Relaxed structures: Si0.59375Ge0.40625/Si0.9375Sn0.0625 on Si0.5Ge0.5(110)

Each layer is strained to the substrate's lattice, and an alloy is one quasirandom cell.

A superlattice of the two layers (Ge26Si98Sn4), relaxed in r2SCAN:
128
Lattice="7.8362 0 0 0 11.082 0 0 0 31.0561" pbc="T T T"
Ge 0.029 0.016 0.947
Ge 3.883 0.074 0.989
Si 2.007 4.106 1.027
Si 5.822 4.108 0.972
Si 3.903 5.525 0.985
Si 1.988 9.7 0.967
Ge 5.843 9.703 1.038
Ge 0.003 5.398 1.107
Si 7.833 1.428 2.896
Si 1.973 2.746 2.946
Si 5.858 2.742 2.892
Si 3.915 6.915 2.913
Si 1.992 8.306 2.879
Si 3.917 1.406 2.977
Ge 7.833 6.948 2.984
Si 5.837 8.304 2.977
Ge 7.799 0.026 4.846
Si 1.958 4.16 4.836
Si 3.891 5.518 4.824
Ge 1.987 9.715 4.828
Si 3.947 0.017 4.875
Ge 5.877 4.141 4.854
Si 0.026 5.509 4.883
Si 5.844 9.703 4.859
Si 3.939 1.379 6.8
Si 7.814 1.405 6.818
Ge 1.97 2.771 6.805
Si 5.865 2.75 6.834
Ge 0.004 6.884 6.817
Ge 3.91 6.854 6.815
Ge 1.966 8.318 6.835
Ge 5.867 8.305 6.797
Ge 0.026 0.018 8.782
Ge 3.892 0.024 8.784
Si 1.991 4.129 8.796
Si 5.842 4.109 8.773
Si 3.922 5.494 8.797
Ge 7.829 5.47 8.793
Si 1.965 9.687 8.793
Ge 5.871 9.679 8.803
Si 0.004 1.441 10.712
Si 3.915 1.414 10.744
Si 5.869 2.747 10.693
Si 1.968 2.77 10.721
Ge 0.002 6.932 10.748
Si 3.915 6.9 10.707
Si 1.992 8.294 10.692
Si 5.842 8.281 10.738
Ge 7.803 0.022 12.645
Si 1.964 4.15 12.633
Si 3.894 5.521 12.63
Ge 1.994 9.717 12.627
Si 5.844 9.709 12.601
Si 3.95 0.031 12.652
Ge 5.873 4.132 12.659
Si 0.026 5.498 12.656
Si 3.951 1.351 14.613
Si 7.807 1.372 14.639
Ge 1.967 2.737 14.591
Si 5.873 2.743 14.641
Ge 3.923 6.883 14.606
Ge 7.832 6.892 14.586
Ge 1.963 8.328 14.634
Ge 5.874 8.351 14.562
Si 1.959 4.164 16.524
Si 0.006 5.497 16.521
Si 5.883 9.708 16.532
Si 3.923 11.065 16.548
Si 7.835 0 16.571
Si 5.881 4.141 16.556
Si 3.915 5.487 16.558
Si 1.958 9.726 16.582
Si 5.881 8.193 18.328
Si 3.898 1.434 18.414
Si 1.97 2.794 18.427
Si 0.025 6.894 18.402
Si 3.902 6.901 18.448
Si 0.025 1.429 18.467
Si 5.87 2.751 18.469
Si 1.963 8.308 18.478
Si 0.001 5.437 20.251
Si 0.123 0.099 20.408
Si 3.805 0.145 20.363
Si 1.98 4.14 20.375
Si 5.858 4.138 20.382
Si 3.919 5.546 20.402
Si 1.99 9.746 20.386
Sn 5.859 9.741 20.35
Si 3.901 1.429 22.345
Si 5.88 2.775 22.334
Sn 0.019 6.921 22.316
Si 2.078 8.421 22.336
Si 0.021 1.424 22.355
Si 1.96 2.801 22.351
Si 3.894 6.916 22.357
Si 5.752 8.322 22.439
Si 0.003 0.002 24.266
Si 3.917 0.03 24.281
Si 1.975 4.143 24.285
Si 5.86 4.139 24.284
Si 3.897 5.522 24.275
Si 1.98 9.739 24.286
Si 5.857 9.73 24.29
Si 0.015 5.426 24.359
Si 5.88 8.221 26.099
Si 0.019 1.418 26.18
Si 3.903 1.426 26.176
Si 5.861 2.749 26.199
Si 1.977 2.772 26.182
Si 0.018 6.907 26.168
Si 3.904 6.918 26.184
Si 1.963 8.318 26.196
Si 7.835 5.451 28.01
Si 0.12 0.103 28.136
Si 3.806 0.13 28.114
Si 5.86 4.147 28.107
Si 1.974 4.152 28.109
Si 3.916 5.545 28.125
Si 1.984 9.744 28.116
Sn 5.863 9.732 28.15
Si 0.028 1.457 30.061
Si 3.889 1.458 30.059
Si 1.962 2.833 30.093
Si 5.872 2.782 30.056
Sn 0.028 6.908 30.086
Si 3.882 6.888 30.096
Si 2.082 8.41 30.065
Si 5.747 8.272 30.211
